Relaxed structures: Fm-3m CaF2(111) on R-3m GeSb2Te4(0001)

9 cells of CaF2(111) on 7 of GeSb2Te4(0001), with [01-1] along [41-50]; the film is strained by −2.1% and −2.1% in the plane and +2.3% along its normal. The learned potential PET-MAD placed the film on the substrate, for up to three pairs of terminations. DFT then relaxed up to 6 Å on each side of the interface, with the rest of the substrate held and the rest of the film rigid, and the same atoms of each slab alone.

The interface (54 Ca, 108 F, 14 Ge, 28 Sb and 56 Te atoms), relaxed in r2SCAN+rVV10:
260
Lattice="-2.1299 11.0674 0 -8.5197 -7.3783 0 0 0 60.48" pbc="T T F"
Te -8.518 -4.918 7.633
Te -6.388 -1.229 7.633
Te -2.128 -1.229 7.633
Te -8.518 2.46 7.633
Te -4.258 2.46 7.633
Te -6.388 6.149 7.633
Te -2.128 6.149 7.633
Sb -8.514 -2.457 9.332
Sb -4.254 -2.457 9.332
Sb -6.384 1.232 9.332
Sb -2.124 1.232 9.332
Sb -8.514 4.921 9.332
Sb -4.254 4.921 9.332
Sb -2.124 8.61 9.332
Te -8.518 -7.376 11.342
Te -6.388 -3.687 11.342
Te -8.518 0.002 11.342
Te -4.258 0.002 11.342
Te -6.388 3.691 11.342
Te -2.129 3.692 11.342
Te -4.259 7.381 11.342
Ge -8.52 -4.919 12.998
Ge -6.39 -1.23 12.998
Ge -2.13 -1.23 12.998
Ge -8.52 2.459 12.998
Ge -4.26 2.459 12.998
Ge -6.39 6.148 12.998
Ge -2.13 6.149 12.998
Te -8.52 -2.459 14.687
Te -4.26 -2.459 14.687
Te -6.39 1.23 14.687
Te -2.13 1.23 14.687
Te -8.52 4.919 14.687
Te -4.26 4.919 14.687
Te -2.13 8.608 14.687
Sb -6.39 -3.689 16.696
Sb -8.52 0 16.696
Sb -4.26 0 16.696
Sb 0 0 16.696
Sb -6.39 3.689 16.696
Sb -2.13 3.689 16.696
Sb -4.26 7.378 16.696
Te -8.52 -4.919 18.396
Te -6.39 -1.23 18.396
Te -2.13 -1.23 18.396
Te -8.52 2.459 18.396
Te -4.26 2.459 18.396
Te -6.39 6.148 18.396
Te -2.13 6.149 18.396
Te -8.52 -2.459 21.351
Te -4.26 -2.459 21.351
Te -6.39 1.23 21.351
Te -2.13 1.23 21.351
Te -8.52 4.919 21.351
Te -4.26 4.919 21.351
Te -2.13 8.608 21.351
Sb -6.39 -3.689 23.051
Sb -8.52 0 23.051
Sb -4.26 0 23.051
Sb 0 0 23.051
Sb -6.39 3.689 23.051
Sb -2.13 3.689 23.051
Sb -4.26 7.378 23.051
Te -8.52 -4.919 25.06
Te -6.39 -1.23 25.06
Te -2.13 -1.23 25.06
Te -8.52 2.459 25.06
Te -4.26 2.459 25.06
Te -6.39 6.148 25.06
Te -2.13 6.149 25.06
Ge -8.52 -2.459 26.749
Ge -4.26 -2.459 26.749
Ge -6.39 1.23 26.749
Ge -2.13 1.23 26.749
Ge -8.52 4.919 26.749
Ge -4.26 4.919 26.749
Ge -2.13 8.608 26.749
Te -6.389 -3.694 28.435
Te -8.524 -0.002 28.433
Te -4.263 -0.002 28.393
Te -0.005 0.002 28.434
Te -6.397 3.684 28.426
Te -2.131 3.69 28.431
Te -4.263 7.373 28.439
Sb -6.393 -1.225 30.445
Sb -2.132 -1.225 30.435
Sb -8.517 2.468 30.445
Sb -4.262 2.462 30.443
Sb -6.397 6.155 30.447
Sb -2.133 6.152 30.409
Sb -8.52 -4.919 30.455
Te -4.264 -2.464 32.139
Te -8.492 -2.436 32.125
Te -6.391 1.238 32.147
Te -2.138 1.236 32.145
Te -8.527 4.92 32.145
Te -4.255 4.888 32.12
Te -2.161 8.627 32.112
F -5.87 -4.083 35.134
F -6.58 -0.419 35.147
F -0.191 0.82 35.137
F -3.756 2.062 35.139
F -7.282 3.278 35.137
F -3.012 -1.618 35.153
F -0.931 4.51 35.182
F -4.45 5.772 35.192
F -1.593 8.187 35.206
Ca -7.293 -2.459 35.978
Ca -4.45 0.009 35.978
Ca -7.988 1.232 35.991
Ca -1.619 2.458 35.98
Ca -5.166 3.699 35.982
Ca -8.709 4.926 35.961
Ca -2.323 6.154 36.021
Ca -5.875 7.398 35.986
Ca -3.023 9.849 35.99
F -8.001 -4.51 36.793
F -5.161 -2.038 36.802
F -8.698 -0.822 36.816
F -2.323 0.42 36.804
F -5.866 1.644 36.805
F -9.409 2.883 36.801
F -3.043 4.096 36.814
F -6.589 5.34 36.797
F -3.744 7.808 36.818
F -7.287 -2.46 38.347
F -4.45 0.007 38.346
F -7.998 1.237 38.349
F -1.61 2.466 38.347
F -5.168 3.697 38.348
F -8.711 4.927 38.344
F -5.874 7.386 38.348
F -3.026 9.851 38.35
F -2.321 6.154 38.357
Ca -8 -4.505 39.163
Ca -5.161 -2.043 39.167
Ca -8.707 -0.815 39.171
Ca -2.32 0.418 39.168
Ca -5.87 1.647 39.169
Ca -9.418 2.879 39.166
Ca -3.034 4.103 39.17
Ca -6.584 5.337 39.164
Ca -3.742 7.799 39.171
F -5.871 -4.092 39.985
F -3.031 -1.631 39.984
F -6.579 -0.404 39.984
F -0.19 0.827 39.985
F -3.741 2.056 39.984
F -7.291 3.287 39.985
F -0.901 4.514 39.983
F -4.452 5.746 39.983
F -1.609 8.206 39.982
F -8.001 -4.502 41.542
F -5.161 -2.043 41.542
F -8.711 -0.813 41.542
F -2.321 0.417 41.542
F -5.871 1.647 41.542
F -9.421 2.876 41.542
F -3.031 4.106 41.542
F -6.581 5.336 41.542
F -3.741 7.795 41.542
Ca -5.87 -4.092 42.36
Ca -3.03 -1.632 42.36
Ca -6.58 -0.403 42.36
Ca -0.19 0.827 42.36
Ca -3.74 2.057 42.36
Ca -7.29 3.287 42.36
Ca -0.9 4.516 42.36
Ca -4.45 5.746 42.36
Ca -1.61 8.205 42.36
F -7.29 -2.452 43.179
F -4.45 0.007 43.179
F -8 1.237 43.179
F -1.611 2.466 43.179
F -5.16 3.696 43.179
F -8.71 4.926 43.179
F -2.321 6.156 43.179
F -5.87 7.385 43.179
F -3.031 9.845 43.179
F -5.871 -4.092 44.746
F -3.031 -1.633 44.746
F -6.581 -0.403 44.746
F -0.191 0.827 44.746
F -3.741 2.056 44.746
F -7.291 3.286 44.746
F -0.901 4.516 44.746
F -4.451 5.746 44.746
F -1.611 8.205 44.746
Ca -7.29 -2.452 45.565
Ca -4.45 0.007 45.565
Ca -8 1.237 45.565
Ca -1.61 2.467 45.565
Ca -5.16 3.696 45.565
Ca -8.71 4.926 45.565
Ca -2.32 6.156 45.565
Ca -5.87 7.386 45.565
Ca -3.03 9.845 45.565
F -8 -4.502 46.384
F -5.16 -2.042 46.384
F -8.71 -0.813 46.384
F -2.321 0.417 46.384
F -5.87 1.647 46.384
F -9.42 2.876 46.384
F -3.031 4.106 46.384
F -6.58 5.336 46.384
F -3.74 7.795 46.384
F -7.29 -2.453 47.95
F -4.45 0.007 47.95
F -8 1.236 47.95
F -1.61 2.466 47.95
F -5.16 3.696 47.95
F -8.71 4.926 47.95
F -2.32 6.155 47.95
F -5.87 7.385 47.95
F -3.03 9.844 47.95
Ca -8.001 -4.503 48.775
Ca -5.161 -2.044 48.775
Ca -8.711 -0.814 48.775
Ca -2.321 0.416 48.775
Ca -5.871 1.645 48.775
Ca -9.421 2.875 48.775
Ca -3.031 4.105 48.775
Ca -6.581 5.334 48.775
Ca -3.741 7.794 48.775
F -5.871 -4.091 49.592
F -3.031 -1.631 49.592
F -6.581 -0.401 49.592
F -0.191 0.828 49.592
F -3.741 2.058 49.592
F -7.291 3.288 49.592
F -0.901 4.517 49.592
F -4.451 5.747 49.592
F -1.611 8.206 49.592
F -8 -4.499 51.136
F -5.16 -2.04 51.136
F -8.71 -0.81 51.136
F -2.321 0.42 51.136
F -5.87 1.649 51.136
F -9.42 2.879 51.136
F -3.031 4.109 51.136
F -6.58 5.338 51.136
F -3.741 7.798 51.136
Ca -5.869 -4.09 51.962
Ca -3.029 -1.631 51.962
Ca -6.579 -0.401 51.962
Ca -0.189 0.829 51.962
Ca -3.739 2.058 51.962
Ca -7.289 3.288 51.962
Ca -0.899 4.518 51.962
Ca -4.449 5.747 51.962
Ca -1.609 8.207 51.962
F -7.292 -2.448 52.811
F -4.452 0.011 52.811
F -8.002 1.241 52.811
F -1.613 2.471 52.811
F -5.162 3.7 52.811
F -8.712 4.93 52.811
F -2.323 6.16 52.811
F -5.872 7.389 52.811
F -3.033 9.849 52.811

The strained slab of Fm-3m CaF2(111) alone (54 Ca and 108 F atoms), relaxed in r2SCAN+rVV10:
162
Lattice="-2.1299 11.0674 0 -8.5197 -7.3783 0 0 0 30.72" pbc="T T F"
F -5.871 -4.092 6.536
F -3.031 -1.633 6.535
F -6.581 -0.403 6.536
F -0.192 0.826 6.535
F -3.741 2.056 6.536
F -7.291 3.286 6.535
F -0.901 4.515 6.536
F -4.451 5.745 6.535
F -1.611 8.205 6.536
Ca -7.291 -2.453 7.374
Ca -4.451 0.006 7.373
Ca -8.001 1.236 7.373
Ca -1.611 2.465 7.374
Ca -5.161 3.696 7.373
Ca -8.711 4.925 7.373
Ca -2.322 6.155 7.373
Ca -5.871 7.384 7.373
Ca -3.031 9.844 7.373
F -8.001 -4.503 8.196
F -5.161 -2.043 8.196
F -8.711 -0.813 8.196
F -2.322 0.416 8.196
F -5.871 1.646 8.196
F -9.421 2.876 8.196
F -3.031 4.105 8.196
F -6.582 5.335 8.196
F -3.742 7.795 8.195
F -7.291 -2.454 9.739
F -4.451 0.006 9.739
F -8.001 1.236 9.739
F -1.611 2.465 9.739
F -5.162 3.695 9.739
F -8.711 4.924 9.739
F -2.321 6.155 9.739
F -5.871 7.384 9.739
F -3.031 9.843 9.739
Ca -8.001 -4.503 10.56
Ca -5.161 -2.044 10.56
Ca -8.711 -0.814 10.559
Ca -2.321 0.415 10.559
Ca -5.872 1.645 10.559
Ca -9.421 2.875 10.56
Ca -3.032 4.105 10.559
Ca -6.582 5.334 10.56
Ca -3.742 7.794 10.56
F -5.872 -4.093 11.378
F -3.032 -1.634 11.378
F -6.582 -0.405 11.378
F -0.192 0.825 11.378
F -3.742 2.055 11.377
F -7.292 3.285 11.378
F -0.902 4.514 11.378
F -4.452 5.744 11.378
F -1.612 8.203 11.378
F -8.002 -4.504 12.939
F -5.162 -2.045 12.939
F -8.712 -0.815 12.939
F -2.322 0.415 12.939
F -5.872 1.644 12.939
F -9.422 2.874 12.939
F -3.032 4.104 12.939
F -6.582 5.333 12.939
F -3.742 7.793 12.939
Ca -5.871 -4.094 13.757
Ca -3.031 -1.635 13.757
Ca -6.581 -0.405 13.757
Ca -0.191 0.825 13.757
Ca -3.741 2.055 13.757
Ca -7.291 3.284 13.757
Ca -0.901 4.514 13.757
Ca -4.451 5.744 13.757
Ca -1.611 8.203 13.757
F -7.292 -2.455 14.576
F -4.452 0.005 14.576
F -8.002 1.235 14.576
F -1.612 2.464 14.576
F -5.162 3.694 14.576
F -8.711 4.924 14.576
F -2.322 6.153 14.576
F -5.872 7.383 14.576
F -3.032 9.842 14.576
F -5.872 -4.094 16.143
F -3.032 -1.635 16.143
F -6.582 -0.405 16.143
F -0.192 0.825 16.143
F -3.742 2.054 16.143
F -7.292 3.284 16.143
F -0.902 4.514 16.143
F -4.452 5.743 16.143
F -1.612 8.203 16.143
Ca -7.291 -2.454 16.962
Ca -4.451 0.005 16.962
Ca -8.001 1.235 16.962
Ca -1.611 2.465 16.962
Ca -5.161 3.694 16.962
Ca -8.711 4.924 16.962
Ca -2.321 6.154 16.962
Ca -5.871 7.383 16.962
Ca -3.031 9.843 16.962
F -8.002 -4.504 17.781
F -5.162 -2.045 17.781
F -8.711 -0.815 17.781
F -2.322 0.415 17.781
F -5.872 1.644 17.781
F -9.421 2.874 17.781
F -3.032 4.104 17.781
F -6.582 5.334 17.781
F -3.742 7.793 17.781
F -7.291 -2.455 19.347
F -4.451 0.005 19.347
F -8.001 1.234 19.347
F -1.611 2.464 19.347
F -5.161 3.694 19.347
F -8.711 4.923 19.347
F -2.321 6.153 19.347
F -5.871 7.383 19.347
F -3.031 9.842 19.347
Ca -8.002 -4.505 20.172
Ca -5.162 -2.046 20.172
Ca -8.712 -0.816 20.172
Ca -2.322 0.413 20.172
Ca -5.872 1.643 20.172
Ca -9.422 2.873 20.172
Ca -3.033 4.102 20.172
Ca -6.582 5.332 20.172
Ca -3.742 7.792 20.172
F -5.872 -4.093 20.989
F -3.032 -1.633 20.989
F -6.582 -0.404 20.989
F -0.192 0.826 20.989
F -3.742 2.056 20.989
F -7.292 3.285 20.989
F -0.902 4.515 20.989
F -4.452 5.745 20.989
F -1.612 8.204 20.989
F -8.002 -4.501 22.532
F -5.162 -2.042 22.532
F -8.711 -0.812 22.532
F -2.322 0.417 22.532
F -5.872 1.647 22.532
F -9.421 2.877 22.532
F -3.032 4.106 22.532
F -6.582 5.336 22.532
F -3.742 7.796 22.532
Ca -5.87 -4.092 23.359
Ca -3.03 -1.633 23.359
Ca -6.58 -0.403 23.359
Ca -0.19 0.826 23.359
Ca -3.74 2.056 23.359
Ca -7.29 3.286 23.359
Ca -0.9 4.516 23.359
Ca -4.45 5.745 23.359
Ca -1.61 8.205 23.359
F -7.293 -2.45 24.208
F -4.454 0.009 24.208
F -8.004 1.239 24.208
F -1.614 2.468 24.208
F -5.164 3.698 24.208
F -8.713 4.928 24.208
F -2.324 6.157 24.208
F -5.874 7.387 24.208
F -3.034 9.847 24.208
